Relaxed structures: F-43m CdSe(110) on F-43m BAs(110)

2 cells of CdSe(110) on 3 of BAs(110), with [001] along [1-1-2]; the film is strained by −4.2% and −4.2% in the plane and +4.5% along its normal. The learned potential PET-MAD placed the film on the substrate, for up to three pairs of terminations. DFT then relaxed up to 6 Å on each side of the interface, with the rest of the substrate held and the rest of the film rigid, and the same atoms of each slab alone.

The interface (42 As, 42 B, 22 Cd and 22 Se atoms), relaxed in r2SCAN+rVV10:
128
Lattice="3.3803 4.7805 0 -6.7606 4.7805 0 0 0 60.48" pbc="T T F"
As -0.003 1.116 6.829
As -3.384 5.897 6.829
As -0.003 5.897 6.829
B -1.693 2.119 7.356
B -5.073 6.899 7.356
B -1.693 6.899 7.356
As -5.071 3.611 8.671
As -1.69 3.611 8.671
As 1.69 3.611 8.671
B -3.381 4.776 8.655
B -0.001 4.776 8.655
B -3.381 9.556 8.655
As 0.003 1.188 10.357
B -1.688 2.383 10.373
As -3.378 5.969 10.357
As 0.003 5.969 10.357
B -5.068 7.164 10.373
B -1.688 7.164 10.373
B 0 0 12.049
As -5.07 3.585 12.049
As -1.69 3.585 12.049
As 1.69 3.585 12.049
B -3.38 4.78 12.049
B 0 4.78 12.049
As 0 1.195 13.739
B -1.69 2.39 13.739
B 1.69 2.39 13.739
As -3.38 5.976 13.739
As 0 5.976 13.739
B -1.69 7.171 13.739
B 0 0 15.429
As -5.07 3.585 15.429
As -1.69 3.585 15.429
As 1.69 3.585 15.429
B -3.38 4.78 15.429
B 0 4.78 15.429
As 0 1.195 17.119
B -1.69 2.39 17.119
B 1.69 2.39 17.119
As -3.38 5.976 17.119
As 0 5.976 17.119
B -1.69 7.171 17.119
B 0 0 18.809
As -5.07 3.585 18.809
As -1.69 3.585 18.809
As 1.69 3.585 18.809
B -3.38 4.78 18.809
B 0 4.78 18.809
As 0 1.195 20.499
B -1.69 2.39 20.499
B 1.69 2.39 20.499
As -3.38 5.976 20.499
As 0 5.976 20.499
B -1.69 7.171 20.499
B 0 0 22.19
As -5.07 3.585 22.19
As -1.69 3.585 22.19
As 1.69 3.585 22.19
B -3.38 4.78 22.19
B 0 4.78 22.19
As 0 1.195 23.88
B -1.69 2.39 23.88
B 1.69 2.39 23.88
As -3.38 5.976 23.88
As 0 5.976 23.88
B -1.69 7.171 23.88
B -6.751 4.776 25.549
As -1.691 3.59 25.562
As 1.702 3.585 25.568
B -3.387 4.777 25.599
B -0.001 4.78 25.553
As -1.699 8.361 25.575
As 0.031 1.231 27.235
B -1.695 2.355 27.23
As -0.027 5.992 27.218
As -3.371 5.95 27.333
B -5.042 7.179 27.265
B -1.714 7.178 27.259
B -3.341 9.375 28.644
As -1.624 3.594 28.862
As 1.673 3.683 28.91
B -0.016 4.823 28.858
B -3.425 4.672 29.059
As -1.704 8.251 29.077
Se -1.007 2.031 30.692
Cd -0.546 6.026 30.677
Se -3.355 5.504 30.965
Cd 1.584 2.636 31.23
Cd -4.7 4.168 32.815
Se 2.794 4.133 33.065
Se -0.617 6.491 33.267
Cd -1.433 1.844 33.403
Se -4.106 5.257 35.269
Cd -4.567 7.821 35.362
Se -0.452 3.025 35.462
Cd -1.534 5.404 35.48
Cd -1.352 1.869 37.639
Se 2.805 4.163 37.639
Cd -4.732 4.26 37.639
Se -0.576 6.553 37.639
Se -0.576 2.967 39.896
Cd 2.028 3.064 39.897
Se -3.956 5.358 39.896
Cd -1.352 5.455 39.897
Cd -1.352 1.869 42.154
Se 2.805 4.163 42.154
Cd -4.732 4.26 42.154
Se -0.576 6.553 42.154
Se -0.576 2.967 44.411
Cd 2.028 3.064 44.412
Se -3.956 5.358 44.411
Cd -1.352 5.455 44.412
Cd -1.352 1.869 46.669
Se 2.805 4.163 46.669
Cd -4.732 4.26 46.669
Se -0.576 6.553 46.669
Cd 2.003 3.017 48.869
Cd -1.378 5.407 48.869
Se -0.606 2.916 48.974
Se -3.986 5.306 48.974
Se 2.802 4.165 51.085
Se -0.578 6.555 51.085
Cd -1.353 1.876 51.317
Cd -4.733 4.266 51.317
Cd 1.751 2.665 52.879
Cd -1.63 5.056 52.879
Se -0.684 2.809 53.662
Se -4.064 5.199 53.662

The strained slab of F-43m CdSe(110) alone (22 Cd and 22 Se atoms), relaxed in r2SCAN+rVV10:
44
Lattice="3.3803 4.7805 0 -6.7606 4.7805 0 0 0 38.4" pbc="T T F"
Se -0.668 2.833 7.691
Se -4.05 5.221 7.691
Cd 1.765 2.688 8.473
Cd -1.617 5.078 8.473
Cd -1.335 1.895 10.031
Cd -4.715 4.287 10.034
Se 2.818 4.184 10.268
Se -0.562 6.574 10.267
Se -0.593 2.933 12.383
Se -3.971 5.326 12.385
Cd 2.015 3.034 12.488
Cd -1.362 5.424 12.487
Cd -1.332 1.884 14.686
Se 2.825 4.177 14.686
Cd -4.712 4.274 14.686
Se -0.555 6.567 14.686
Se -0.555 2.982 16.943
Cd 2.049 3.079 16.944
Se -3.936 5.372 16.943
Cd -1.332 5.469 16.944
Cd -1.332 1.884 19.201
Se 2.825 4.177 19.201
Cd -4.712 4.274 19.201
Se -0.555 6.567 19.201
Se -0.555 2.982 21.458
Cd 2.049 3.079 21.459
Se -3.936 5.372 21.458
Cd -1.332 5.469 21.459
Cd -1.332 1.884 23.716
Se 2.825 4.177 23.716
Cd -4.712 4.274 23.716
Se -0.555 6.567 23.716
Cd 2.023 3.031 25.916
Cd -1.357 5.421 25.916
Se -0.585 2.93 26.021
Se -3.966 5.321 26.021
Se 2.822 4.179 28.132
Se -0.558 6.569 28.132
Cd -1.332 1.89 28.364
Cd -4.712 4.281 28.364
Cd 1.771 2.68 29.926
Cd -1.609 5.07 29.926
Se -0.664 2.823 30.709
Se -4.044 5.213 30.709
